Relaxed structures: R-3m Pt3Te4(0001) on Im-3m Ta(111)

4 cells of Pt3Te4(0001) on 3 of Ta(111), with [11-20] along [1-21]; the film is strained by +0.9% and +0.9% in the plane and −1.1% along its normal. The learned potential PET-MAD placed the film on the substrate, for up to three pairs of terminations. DFT then relaxed up to 6 Å on each side of the interface, with the rest of the substrate held and the rest of the film rigid, and the same atoms of each slab alone.

The interface (12 Pt, 39 Ta and 16 Te atoms), relaxed in r2SCAN+rVV10:
67
Lattice="0 8.0687 0 -6.9877 -4.0343 0 0 0 35.84" pbc="T T F"
Ta -6.983 -4.031 6.859
Ta -4.654 0.003 6.859
Ta -2.325 4.038 6.859
Ta -6.981 1.345 7.601
Ta -2.323 1.345 7.601
Ta -4.652 5.379 7.601
Ta -6.98 -1.346 8.344
Ta -4.651 2.689 8.344
Ta -2.321 6.723 8.344
Ta -6.984 -4.032 9.456
Ta -4.654 0.003 9.456
Ta -2.325 4.037 9.456
Ta -4.656 -2.689 10.356
Ta -6.985 1.346 10.356
Ta -2.327 1.346 10.356
Ta -6.987 -1.344 11.317
Ta -2.328 -1.344 11.317
Ta -4.657 2.69 11.317
Ta -4.659 0 12.272
Ta 0 0 12.272
Ta -2.329 4.034 12.272
Ta -2.365 1.339 13.208
Ta -4.641 5.342 13.186
Ta -0.005 5.374 13.218
Ta -6.984 -1.372 14.05
Ta -2.33 6.688 14.147
Ta -4.664 2.685 14.204
Ta -4.675 -0.019 15.121
Ta -2.301 4.003 15.147
Ta -0.039 8.04 15.133
Ta -4.621 5.294 16.017
Ta -2.407 1.293 16.127
Ta -6.972 1.366 16.097
Ta -6.929 -1.565 16.758
Ta -2.433 6.636 16.962
Ta -4.634 2.742 17.144
Ta -5.004 0.062 17.849
Ta -0.318 -0.066 17.931
Ta -1.692 4.035 17.925
Te -6.684 1.709 19.374
Te -6.69 -1.897 19.561
Te -2.95 -0.366 19.572
Te -3.764 3.871 19.618
Pt -0.73 -0.103 20.823
Pt -4.38 1.668 20.812
Pt -1.131 3.915 20.804
Pt -4.422 -2.073 20.962
Pt -5.668 -0.159 22.339
Pt -2.068 1.828 22.279
Pt -5.525 3.83 22.305
Pt -2.082 5.938 22.303
Te -6.737 -2.253 23.497
Te -3.318 -0.127 23.465
Te -6.765 1.876 23.488
Te -3.171 3.865 23.471
Te -4.41 -2.199 26.194
Te -0.916 -0.182 26.194
Te -4.41 1.835 26.194
Te -0.916 3.853 26.194
Pt -5.576 -0.184 27.562
Pt -2.082 1.833 27.562
Pt -5.576 3.85 27.562
Pt -2.082 5.867 27.562
Te -6.739 -2.2 28.944
Te -3.245 -0.183 28.944
Te -6.739 1.834 28.944
Te -3.245 3.851 28.944

The strained slab of R-3m Pt3Te4(0001) alone (12 Pt and 16 Te atoms), relaxed in r2SCAN+rVV10:
28
Lattice="0 8.0687 0 -6.9877 -4.0343 0 0 0 22.4" pbc="T T F"
Te -6.806 -2.456 6.64
Te -3.312 -0.439 6.64
Te -6.806 1.578 6.64
Te -3.312 3.596 6.64
Pt -4.483 -2.468 7.83
Pt -0.99 -0.451 7.83
Pt -4.483 1.566 7.83
Pt -0.99 3.583 7.83
Pt -5.645 -0.446 9.266
Pt -2.151 1.572 9.266
Pt -5.645 3.589 9.266
Pt -2.151 5.606 9.266
Te -6.806 -2.456 10.472
Te -3.312 -0.439 10.472
Te -6.806 1.578 10.472
Te -3.312 3.595 10.472
Te -4.514 -2.518 13.091
Te -1.02 -0.5 13.091
Te -4.514 1.517 13.091
Te -1.02 3.534 13.091
Pt -5.679 -0.503 14.459
Pt -2.186 1.514 14.459
Pt -5.679 3.532 14.459
Pt -2.186 5.549 14.459
Te -6.843 -2.519 15.841
Te -3.349 -0.502 15.841
Te -6.843 1.515 15.841
Te -3.349 3.533 15.841

The interface (12 Pt, 39 Ta and 16 Te atoms), relaxed in r2SCAN+rVV10:
67
Lattice="0 8.0687 0 -6.9877 -4.0343 0 0 0 35.84" pbc="T T F"
Ta -6.983 -4.031 6.878
Ta -4.654 0.003 6.878
Ta -2.325 4.038 6.878
Ta -6.981 1.345 7.62
Ta -2.323 1.345 7.62
Ta -4.652 5.379 7.62
Ta -6.98 -1.346 8.363
Ta -4.651 2.689 8.363
Ta -2.321 6.723 8.363
Ta -6.984 -4.032 9.475
Ta -4.654 0.003 9.475
Ta -2.325 4.037 9.475
Ta -4.656 -2.689 10.375
Ta -6.985 1.346 10.375
Ta -2.327 1.346 10.375
Ta -6.987 -1.344 11.336
Ta -2.328 -1.344 11.336
Ta -4.657 2.69 11.336
Ta -4.659 0 12.291
Ta 0 0 12.291
Ta -2.329 4.034 12.291
Ta -2.341 1.362 13.242
Ta -4.655 5.372 13.189
Ta -6.987 1.365 13.255
Ta -4.666 2.711 14.201
Ta -0.017 2.687 14.154
Ta -2.297 6.739 14.163
Ta -4.655 0.007 15.042
Ta -2.325 4.043 15.138
Ta -0.008 0.005 15.167
Ta -4.631 5.373 16
Ta -6.958 1.357 16.229
Ta -2.348 1.351 16.154
Ta -6.959 -1.412 16.939
Ta -2.332 -1.309 17.022
Ta -4.598 2.733 17.1
Ta -4.726 -0.006 17.628
Ta -2.224 4.155 17.878
Ta -6.966 3.956 17.971
Te -4.657 5.217 18.908
Te -1.102 2.341 19.565
Te -1.851 -0.981 19.821
Te -5.161 1.184 20
Pt -2.884 5.047 21.045
Pt -6.449 3.117 21.139
Pt -2.857 1.04 21.321
Pt -6.338 -0.863 21.411
Te -4.065 3.188 22.429
Te -0.462 1.057 22.592
Te -0.753 5.068 22.574
Te -4.078 -0.944 22.669
Te -5.171 -2.93 25.211
Te -1.677 -0.912 25.211
Te -5.171 1.105 25.211
Te -1.677 3.122 25.211
Pt -6.335 -0.912 26.418
Pt -2.841 1.105 26.418
Pt -6.335 3.122 26.418
Pt -2.841 5.139 26.418
Pt -4.007 -0.911 27.876
Pt -0.513 1.106 27.876
Pt -4.007 3.123 27.876
Pt -0.513 5.141 27.876
Te -5.172 -2.929 29.051
Te -1.678 -0.911 29.051
Te -5.172 1.106 29.051
Te -1.678 3.123 29.051

The strained slab of R-3m Pt3Te4(0001) alone (12 Pt and 16 Te atoms), relaxed in r2SCAN+rVV10:
28
Lattice="0 8.0687 0 -6.9877 -4.0343 0 0 0 22.4" pbc="T T F"
Te -5.058 -2.826 6.658
Te -1.565 -0.809 6.658
Te -5.058 1.208 6.659
Te -1.565 3.226 6.658
Pt -6.224 -0.81 8.027
Pt -2.729 1.208 8.027
Pt -6.224 3.225 8.027
Pt -2.729 5.242 8.027
Te -3.893 -0.806 9.386
Te -0.399 1.211 9.387
Te -3.893 3.228 9.386
Te -0.399 5.245 9.387
Te -5.096 -2.9 11.997
Te -1.602 -0.883 11.997
Te -5.096 1.135 11.997
Te -1.602 3.152 11.997
Pt -6.26 -0.882 13.204
Pt -2.767 1.135 13.204
Pt -6.26 3.152 13.204
Pt -2.767 5.169 13.204
Pt -3.933 -0.881 14.662
Pt -0.439 1.136 14.662
Pt -3.933 3.153 14.662
Pt -0.439 5.17 14.662
Te -5.097 -2.899 15.837
Te -1.603 -0.881 15.837
Te -5.097 1.136 15.837
Te -1.603 3.153 15.837
